Relaxed structures from a DFT study of one Ni atom on free-standing graphene with a single C vacancy, at 4% biaxial tension

They can include metastable forms and reference structures, such as a clean host or a free molecule. Learned potentials proposed many of the starting structures, and made any amorphous part.

A slab (C71Ni, net moment 2 μB), relaxed in r2SCAN+rVV10:
72
Lattice="15.3176 0 0 -7.6588 13.2655 0 0 0 14" pbc="T T F"
C 5.126 0.001 6.584
C 7.657 0.001 6.58
C 10.187 0.001 6.584
C 2.575 1.488 6.602
C 5.116 1.476 6.585
C 7.657 1.474 6.581
C 10.198 1.476 6.584
C 12.739 1.488 6.601
C 3.835 2.216 6.589
C 6.383 2.214 6.582
C 8.93 2.214 6.582
C 11.478 2.216 6.588
C -1.301 2.255 6.617
C 1.296 2.255 6.617
C -1.291 3.724 6.595
C 1.287 3.724 6.595
C 3.836 3.694 6.585
C 6.384 3.687 6.581
C 8.93 3.687 6.581
C 11.478 3.694 6.584
C -0.002 4.445 6.593
C 2.563 4.441 6.585
C 5.108 4.424 6.582
C 7.657 4.422 6.581
C 10.206 4.424 6.582
C 12.751 4.441 6.584
C -2.558 5.906 6.581
C -0.002 5.911 6.583
C 2.554 5.906 6.581
C 5.104 5.896 6.581
C 7.657 5.892 6.581
C 10.21 5.896 6.581
C -1.279 6.64 6.581
C 1.275 6.64 6.581
C 3.828 6.633 6.58
C 6.381 6.629 6.582
C 8.933 6.629 6.582
C 11.486 6.633 6.58
C -3.824 8.099 6.581
C -1.276 8.108 6.581
C 1.273 8.108 6.581
C 3.821 8.099 6.581
C 6.377 8.095 6.585
C 8.938 8.095 6.585
C -2.549 8.84 6.581
C -0.002 8.844 6.581
C 2.545 8.84 6.581
C 5.094 8.824 6.585
C 7.657 8.835 6.589
C 10.22 8.824 6.584
C -5.08 10.287 6.595
C -2.542 10.31 6.583
C -0.002 10.315 6.581
C 2.538 10.31 6.583
C 5.076 10.287 6.595
C 7.657 10.29 6.602
C -6.357 11.014 6.619
C -3.812 11.043 6.593
C 3.808 11.043 6.593
C 6.353 11.014 6.617
C -1.272 11.052 6.581
C 1.268 11.052 6.581
C -3.791 12.52 6.595
C -1.268 12.526 6.58
C 1.265 12.526 6.581
C 3.787 12.52 6.595
C -5.059 13.263 6.619
C 5.055 13.263 6.616
C -0.002 1.651 6.688
C -6.231 12.44 6.697
C 6.228 12.44 6.686
Ni 15.313 0.001 7.42
